Relaxed structures from a DFT study of As on Ga's site at the As core of the 90° Shockley partial in GaAs (F-43m)

They can include metastable forms and reference structures, such as a clean host or a free molecule. Learned potentials proposed many of the starting structures, and made any amorphous part.

The defect in the dipole's cell (As289Ga287, charge -1, net moment 1 μB), relaxed in r2SCAN:
576
Lattice="19.6274 -19.6999 0.0151 21.968 19.6999 -0.0305 0 0 16.0337" pbc="T T T"
As 20.441 -16.83 0.013
Ga 22.731 -16.005 0.011
Ga 18.023 -12.699 0.008
As 10.985 -10.256 0.016
As 17.976 -10.241 0.004
As 20.314 -6.975 0
Ga 29.462 -6.267 0.004
Ga 8.592 -6.125 0.015
As 8.499 -3.668 0.017
As 36.174 -3.72 0.033
Ga 3.808 -2.876 0.016
As 18.524 -0.42 -0.006
Ga 1.12 0.411 0.027
As 21.151 2.87 -0.01
Ga 30.66 3.524 0.014
Ga 23.491 3.694 -0.01
Ga 16.645 3.762 -0.005
As 30.64 6.038 0.027
As 16.711 6.199 0.001
As 23.593 6.151 -0.008
Ga 25.929 6.95 -0.001
Ga 19.005 7.002 -0.007
Ga 32.959 6.953 -0.006
As 25.954 9.415 -0.005
As 19.018 9.45 0
Ga 14.416 10.247 0.025
Ga 28.281 10.235 0.006
Ga 21.319 10.266 -0.008
As 21.274 12.722 -0.007
As 28.248 12.704 -0.008
Ga 16.652 13.523 0.01
Ga 23.58 13.536 -0.012
As 23.469 15.992 -0.017
Ga 18.818 16.821 -0.006
As 3.458 -0.423 0.081
Ga 7.912 0.392 0.057
As 14.372 12.695 0.071
Ga 31.702 -2.922 0.168
As 31.33 -0.481 0.337
Ga 13.885 0.623 0.265
Ga 11.643 0.611 1.301
As 12.234 -3.571 1.849
Ga 12.173 -6.053 1.94
As 28.865 -0.604 1.935
As 34.873 -0.398 1.922
Ga 24.316 0.407 1.929
As 10.976 2.933 1.893
Ga 8.713 7.014 1.942
As 16.996 -16.804 2.019
Ga 19.3 -15.986 2.02
As 19.181 -13.533 2.013
As 26.055 -13.51 1.985
Ga 14.525 -12.7 2.017
Ga 21.484 -12.721 2.009
As 21.435 -10.268 2.004
As 28.311 -10.255 1.983
As 14.487 -10.231 2.007
Ga 30.62 -9.488 2
Ga 9.819 -9.401 2.026
Ga 16.817 -9.414 2.012
Ga 23.734 -9.449 2.003
As 30.597 -7.06 2.008
As 16.839 -6.951 2.015
As 23.744 -7.003 2
As 9.825 -6.907 2.014
Ga 26.046 -6.208 1.994
Ga 19.174 -6.145 2.007
As 26.103 -3.765 1.988
As 5.023 -3.682 2.028
As 19.293 -3.687 2.011
Ga 28.396 -2.987 1.982
Ga 21.629 -2.86 1.995
Ga 35.016 -2.896 2.037
Ga 14.676 -2.808 1.974
As 21.957 -0.413 1.98
Ga 17.494 0.417 2.024
Ga 39.292 0.443 1.986
As 32 2.744 2.036
As 4.248 2.866 2.001
As 17.721 2.875 1.997
As 24.663 2.854 1.977
Ga 27.059 3.62 1.986
Ga 6.501 3.75 1.959
Ga 20.026 3.701 1.996
Ga 34.316 3.681 2.009
Ga 13.218 3.825 1.964
As 27.111 6.1 1.991
As 34.169 6.143 1.994
As 13.274 6.244 1.996
As 20.131 6.159 1.996
Ga 29.465 6.892 2.028
Ga 15.574 7.005 2.003
Ga 22.443 6.982 1.995
As 15.573 9.444 2.017
As 22.473 9.441 1.996
As 29.475 9.393 2.005
Ga 17.863 10.262 2.002
Ga 24.791 10.258 1.996
As 17.816 12.712 2.005
As 24.759 12.721 1.995
Ga 20.106 13.535 1.996
Ga 27.079 13.554 1.999
As 19.992 15.989 1.99
Ga 22.277 16.814 1.985
As 21.973 19.274 1.988
Ga 32.851 -6.168 2.093
Ga 7.342 -2.8 2.063
As 15.205 -0.398 2.054
Ga 4.656 0.417 2.069
As 32.753 -3.705 2.208
As 7.037 -0.345 2.203
As 32.504 0.27 2.319
As 11.753 -0.363 3.629
Ga 11.185 -2.753 3.91
As 25.362 -0.446 3.946
Ga 27.715 0.313 3.908
Ga 9.865 3.801 3.923
As 9.854 6.233 3.938
As 20.449 -16.827 4.025
Ga 22.741 -16.001 4.024
As 22.627 -13.55 4.014
As 15.709 -13.519 4.021
Ga 18.024 -12.705 4.019
Ga 24.917 -12.728 4.005
As 10.985 -10.271 4.022
As 24.865 -10.284 4.004
As 17.979 -10.249 4.012
Ga 27.16 -9.481 3.993
Ga 13.306 -9.388 4.004
Ga 20.295 -9.438 4.009
As 27.148 -7.052 4
As 20.318 -6.983 4.007
As 13.318 -6.899 3.981
Ga 29.453 -6.314 4.013
Ga 22.629 -6.16 4.003
Ga 15.674 -6.107 4.018
Ga 8.669 -6.011 4.024
As 29.424 -3.912 3.994
As 22.737 -3.706 3.997
As 36.207 -3.718 4.016
As 15.767 -3.641 4.026
As 8.695 -3.503 4.03
Ga 3.781 -2.887 4.02
Ga 25.051 -2.889 3.991
Ga 18.148 -2.845 4.012
As 3.451 -0.43 4.021
As 38.209 -0.41 3.994
Ga 1.135 0.417 4.006
Ga 14.052 0.398 4.041
Ga 20.858 0.421 4.013
Ga 35.895 0.452 3.973
As 28.214 2.751 3.994
As 14.29 2.872 3.95
As 21.163 2.872 3.994
As 35.491 2.889 4.027
As 7.582 2.994 3.988
Ga 16.584 3.693 3.994
Ga 23.505 3.69 3.98
Ga 37.802 3.727 4.003
As 30.648 5.979 4.017
As 16.682 6.151 4.002
As 23.605 6.155 3.99
Ga 32.954 6.933 4.003
Ga 12.143 7.024 3.997
Ga 18.982 6.972 3.998
Ga 25.942 6.963 3.986
As 19.005 9.426 4
As 25.976 9.437 3.992
As 12.13 9.451 4.003
Ga 14.425 10.246 4.017
Ga 21.306 10.252 3.999
Ga 28.31 10.274 3.997
As 14.393 12.685 4.042
As 21.264 12.708 3.999
As 28.307 12.764 3.994
Ga 16.667 13.526 4.008
Ga 23.568 13.526 3.996
As 23.45 15.981 3.992
Ga 18.845 16.826 3.996
As 18.51 -0.402 4.069
Ga 30.676 3.427 4.082
Ga 31.582 -2.887 4.255
Ga 8.073 0.603 4.29
As 30.976 -0.5 4.683
Ga 10.312 0.597 5.327
As 28.777 -0.668 5.864
As 34.791 -0.457 5.93
As 10.949 2.92 5.903
As 16.993 -16.818 6.042
Ga 19.296 -15.994 6.035
As 19.177 -13.539 6.026
As 26.051 -13.51 6.023
Ga 14.52 -12.698 6.02
Ga 21.481 -12.726 6.022
As 21.431 -10.272 6.016
As 28.31 -10.263 5.996
As 14.487 -10.231 6.006
Ga 23.73 -9.453 6.006
Ga 30.61 -9.478 6.024
Ga 9.817 -9.405 6.021
Ga 16.817 -9.421 6.014
As 30.598 -7.053 6.03
As 16.846 -6.963 6.007
As 23.737 -7.008 6.009
As 9.823 -6.912 6.025
Ga 19.178 -6.151 6.009
Ga 26.038 -6.222 6.005
Ga 12.168 -6.055 6.004
As 26.082 -3.785 6.009
As 4.996 -3.713 6.016
As 19.299 -3.696 6.004
As 12.22 -3.567 6.002
Ga 28.375 -3.057 5.99
Ga 21.634 -2.867 6.001
Ga 35.061 -2.916 6.018
Ga 7.301 -2.82 6.013
As 21.975 -0.422 6.001
Ga 24.302 0.419 5.965
Ga 39.326 0.429 5.997
As 4.242 2.869 6.017
As 17.699 2.873 6.004
As 24.645 2.864 5.985
Ga 6.506 3.749 6.018
Ga 13.239 3.717 5.964
Ga 20.02 3.691 5.994
Ga 27.022 3.656 5.964
Ga 34.264 3.692 6.041
As 27.099 6.124 5.988
As 13.262 6.166 5.983
As 20.125 6.152 6.001
As 34.169 6.153 6.01
Ga 29.456 6.905 5.993
Ga 8.715 7 5.959
Ga 15.554 6.981 6.004
Ga 22.442 6.971 5.994
As 15.564 9.428 6.017
As 22.468 9.43 6
As 29.47 9.401 5.996
Ga 17.86 10.243 6.003
Ga 24.787 10.243 5.996
As 17.822 12.691 6.001
As 24.748 12.704 5.997
Ga 20.109 13.53 6.005
Ga 27.065 13.531 5.991
As 20 15.985 6.001
Ga 22.286 16.817 6.002
As 22.026 19.282 6.002
Ga 32.882 -6.247 6.072
As 32.836 -3.817 6.121
Ga 14.63 -2.779 6.052
As 6.753 -0.409 6.095
Ga 4.473 0.405 6.061
Ga 17.317 0.427 6.065
As 31.961 2.776 6.14
As 14.925 -0.329 6.192
Ga 32.495 0.347 6.382
As 10.2 -0.391 7.636
Ga 10.808 -2.779 7.91
As 25.434 -0.431 7.944
Ga 27.808 0.387 7.892
Ga 35.909 0.377 7.911
Ga 9.88 3.768 7.922
As 20.451 -16.831 8.04
Ga 22.738 -16.001 8.033
As 15.688 -13.532 8.029
As 22.634 -13.545 8.025
Ga 18.009 -12.711 8.029
Ga 24.914 -12.685 8.015
As 10.98 -10.259 8.032
As 17.969 -10.251 8.023
As 24.878 -10.244 8.012
Ga 13.311 -9.417 8.012
Ga 20.287 -9.437 8.02
Ga 27.182 -9.444 8
As 20.311 -6.979 8.019
As 27.192 -7.001 8.008
As 13.347 -6.944 7.987
Ga 22.627 -6.158 8.014
Ga 29.498 -6.214 8.03
Ga 8.591 -6.124 8.028
Ga 15.694 -6.139 8.014
As 29.544 -3.767 8.018
As 36.21 -3.78 8.007
As 8.498 -3.668 8.032
As 15.819 -3.682 8.007
As 22.734 -3.7 8.014
Ga 3.809 -2.881 8.038
Ga 18.176 -2.864 8.011
Ga 25.051 -2.875 8.004
As 18.526 -0.42 8.008
As 38.221 -0.434 7.992
Ga 20.849 0.423 7.989
As 28.185 2.825 7.97
As 35.462 2.823 8.026
As 7.638 2.872 7.998
As 21.151 2.872 8.001
As 14.366 3.002 8.001
Ga 23.492 3.694 7.99
Ga 37.769 3.71 8.017
Ga 16.646 3.765 8.008
As 30.61 6.082 8.022
As 9.847 6.201 7.957
As 16.71 6.203 8.011
As 23.593 6.152 8.001
Ga 12.144 6.98 7.985
Ga 19.006 7.002 8.007
Ga 25.93 6.951 7.998
Ga 32.943 6.95 8.008
As 12.134 9.409 7.995
As 25.952 9.416 8.003
As 19.016 9.451 8.013
Ga 14.424 10.222 8.029
Ga 28.281 10.231 8.003
Ga 21.319 10.262 8.008
As 21.273 12.717 8.011
As 28.247 12.701 8
Ga 16.674 13.48 8.007
Ga 23.58 13.531 8.007
As 23.469 15.987 8.006
Ga 18.836 16.802 8.007
As 3.468 -0.427 8.111
Ga 1.135 0.41 8.07
Ga 7.911 0.391 8.075
Ga 30.594 3.593 8.053
As 14.39 12.659 8.063
Ga 31.854 -3.021 8.199
Ga 13.886 0.621 8.279
As 32.416 -0.64 8.691
Ga 11.644 0.609 9.316
As 34.689 -0.608 9.793
As 12.233 -3.569 9.865
As 28.733 -0.49 9.936
As 10.978 2.931 9.909
As 16.996 -16.82 10.037
Ga 19.299 -15.99 10.039
As 19.178 -13.537 10.03
As 26.053 -13.514 10.003
Ga 14.474 -12.747 10.031
Ga 21.483 -12.72 10.025
As 14.464 -10.264 10.023
As 21.438 -10.265 10.021
As 28.306 -10.267 9.999
Ga 30.615 -9.517 10.011
Ga 9.816 -9.392 10.037
Ga 16.798 -9.435 10.028
Ga 23.74 -9.439 10.018
As 30.599 -7.096 10.017
As 16.829 -6.966 10.032
As 23.757 -6.988 10.015
As 9.824 -6.901 10.028
Ga 19.164 -6.154 10.024
Ga 26.062 -6.183 10.008
Ga 12.172 -6.051 9.956
As 5.024 -3.689 10.047
As 19.283 -3.693 10.029
As 26.144 -3.729 10.003
Ga 35.086 -3.025 10.03
Ga 21.617 -2.861 10.013
Ga 28.451 -2.949 10.011
Ga 14.675 -2.806 9.991
As 21.94 -0.412 10.002
Ga 17.496 0.42 10.039
Ga 24.289 0.418 9.95
Ga 39.259 0.422 10.017
As 4.253 2.862 10.02
As 17.722 2.88 10.013
As 24.638 2.863 9.995
Ga 34.155 3.563 10.014
Ga 6.504 3.746 9.977
Ga 20.03 3.704 10.012
Ga 27.018 3.652 9.998
Ga 13.22 3.821 9.98
As 27.095 6.123 10.006
As 34.106 6.068 10.005
As 13.277 6.238 10.01
As 20.132 6.162 10.013
Ga 29.441 6.934 10.029
Ga 8.71 7.004 9.958
Ga 15.576 7 10.02
Ga 22.447 6.979 10.011
As 15.573 9.437 10.036
As 22.472 9.439 10.014
As 29.465 9.42 10.016
Ga 17.864 10.254 10.023
Ga 24.793 10.252 10.012
As 17.815 12.702 10.028
As 24.759 12.715 10.013
Ga 20.104 13.526 10.018
Ga 27.08 13.546 10.014
As 19.989 15.979 10.015
Ga 22.274 16.809 10.008
As 21.953 19.267 10.018
Ga 32.881 -6.305 10.118
Ga 7.342 -2.803 10.082
As 15.207 -0.397 10.07
Ga 4.663 0.414 10.094
As 31.705 2.755 10.104
As 32.84 -3.883 10.223
As 7.042 -0.348 10.224
Ga 30.985 0.381 10.372
As 11.756 -0.363 11.646
Ga 11.187 -2.752 11.927
Ga 27.636 0.373 11.918
Ga 35.658 0.403 11.949
Ga 9.867 3.796 11.939
As 20.456 -16.831 12.037
Ga 22.745 -16.002 12.039
As 22.626 -13.552 12.029
As 15.683 -13.544 12.03
Ga 18.006 -12.72 12.03
Ga 24.916 -12.73 12.021
As 10.981 -10.261 12.035
As 17.97 -10.261 12.027
As 24.863 -10.285 12.019
Ga 27.158 -9.487 12.008
Ga 13.303 -9.386 12.017
Ga 20.288 -9.444 12.024
As 27.145 -7.057 12.012
As 20.316 -6.987 12.021
As 13.317 -6.898 11.996
Ga 29.454 -6.348 12.015
Ga 22.628 -6.159 12.016
Ga 15.672 -6.107 12.033
Ga 8.67 -6.011 12.042
As 29.439 -3.938 11.997
As 22.737 -3.704 12.009
As 15.764 -3.641 12.043
As 8.696 -3.503 12.048
Ga 3.78 -2.892 12.039
Ga 25.051 -2.885 12.001
Ga 18.143 -2.845 12.029
As 3.446 -0.434 12.039
As 25.326 -0.432 11.982
As 38.059 -0.427 11.969
Ga 1.128 0.411 12.024
Ga 20.851 0.423 12.037
As 28.155 2.804 12.023
As 14.292 2.874 11.969
As 21.161 2.874 12.016
As 35.427 2.855 12.003
As 7.584 2.989 12.005
Ga 16.586 3.695 12.013
Ga 23.501 3.695 12.009
Ga 37.764 3.697 11.995
As 9.853 6.226 11.954
As 16.682 6.153 12.024
As 23.604 6.157 12.013
Ga 32.944 6.947 12.01
Ga 12.143 7.012 12.013
Ga 18.983 6.974 12.02
Ga 25.942 6.965 12.016
As 12.13 9.435 12.017
As 19.003 9.429 12.027
As 25.975 9.438 12.016
Ga 21.306 10.25 12.02
Ga 28.307 10.277 12.022
As 21.261 12.707 12.023
As 28.307 12.765 12.015
Ga 16.667 13.502 12.043
Ga 23.567 13.521 12.016
As 23.448 15.977 12.013
Ga 18.827 16.821 12.015
As 36.202 -3.747 12.069
As 18.505 -0.401 12.088
Ga 14.054 0.399 12.058
Ga 30.568 3.613 12.086
As 30.602 6.094 12.059
Ga 14.431 10.213 12.053
As 14.4 12.642 12.099
Ga 31.649 -3.052 12.21
Ga 8.079 0.601 12.308
As 31.113 -0.651 12.644
Ga 10.316 0.597 13.346
As 28.842 -0.654 13.77
As 10.95 2.921 13.922
As 16.985 -16.819 14.028
Ga 19.293 -15.997 14.035
As 19.173 -13.541 14.036
As 26.05 -13.514 14.038
Ga 14.522 -12.693 14.032
Ga 21.478 -12.727 14.033
As 21.43 -10.272 14.03
As 28.307 -10.271 14.011
As 14.488 -10.228 14.018
Ga 23.73 -9.452 14.021
Ga 30.61 -9.493 14.034
Ga 9.819 -9.401 14.043
Ga 16.819 -9.42 14.028
As 30.589 -7.071 14.041
As 16.847 -6.962 14.022
As 23.74 -7.003 14.021
As 9.824 -6.909 14.043
Ga 19.179 -6.151 14.024
Ga 26.043 -6.214 14.017
Ga 12.169 -6.053 14.021
As 26.096 -3.769 14.01
As 4.998 -3.714 14.034
As 19.299 -3.696 14.018
As 12.22 -3.566 14.02
Ga 28.401 -3.061 13.986
Ga 21.634 -2.867 14.016
Ga 7.303 -2.821 14.031
As 34.71 -0.459 14.017
As 21.97 -0.42 14.025
Ga 24.292 0.423 14.01
Ga 39.249 0.421 13.973
As 4.243 2.867 14.032
As 17.699 2.873 14.024
As 24.639 2.867 14.021
Ga 6.507 3.747 14.034
Ga 13.239 3.718 13.984
Ga 20.02 3.691 14.017
Ga 27.014 3.656 14.026
Ga 34.252 3.714 14.022
As 27.096 6.126 14.03
As 13.262 6.167 14.004
As 20.126 6.152 14.022
As 34.167 6.17 14.013
Ga 8.714 6.994 13.973
Ga 15.555 6.978 14.031
Ga 22.442 6.971 14.018
As 22.469 9.43 14.022
As 29.466 9.419 14.037
Ga 17.857 10.249 14.034
Ga 24.788 10.242 14.02
As 17.814 12.702 14.045
As 24.75 12.703 14.017
Ga 20.102 13.536 14.026
Ga 27.066 13.53 14.013
As 19.985 15.995 14.024
Ga 22.276 16.82 14.017
As 21.976 19.281 13.997
Ga 32.866 -6.247 14.107
Ga 35.027 -2.92 14.06
Ga 14.63 -2.778 14.07
As 6.755 -0.41 14.111
Ga 4.476 0.404 14.073
Ga 17.314 0.427 14.085
As 31.936 2.83 14.058
Ga 29.443 6.932 14.063
As 15.565 9.424 14.057
As 32.801 -3.809 14.192
As 14.923 -0.328 14.211
Ga 32.434 0.431 14.357
As 10.201 -0.392 15.654
Ga 10.809 -2.78 15.929
Ga 35.904 0.468 15.923
Ga 9.88 3.771 15.94
As 22.627 -13.55 16.039
As 15.706 -13.509 16.039
Ga 24.907 -12.695 16.03
As 24.866 -10.257 16.028
Ga 27.167 -9.466 16.014
Ga 13.317 -9.413 16.027
Ga 20.293 -9.432 16.035
As 27.161 -7.032 16.023
As 13.35 -6.941 16.003
Ga 22.63 -6.159 16.029
Ga 15.698 -6.136 16.029
As 29.472 -3.85 16.024
As 15.821 -3.681 16.023
As 22.738 -3.701 16.023
Ga 18.179 -2.864 16.028
Ga 25.056 -2.879 16.015
As 25.473 -0.443 15.951
As 38.2 -0.413 16.009
Ga 27.889 0.323 15.967
Ga 20.847 0.421 16.012
As 28.234 2.779 15.998
As 7.638 2.874 16.015
As 35.492 2.899 16.005
As 14.365 3.003 16.021
Ga 37.803 3.736 16.01
As 9.847 6.205 15.974
Ga 12.143 6.989 16.005
As 12.131 9.42 16.017
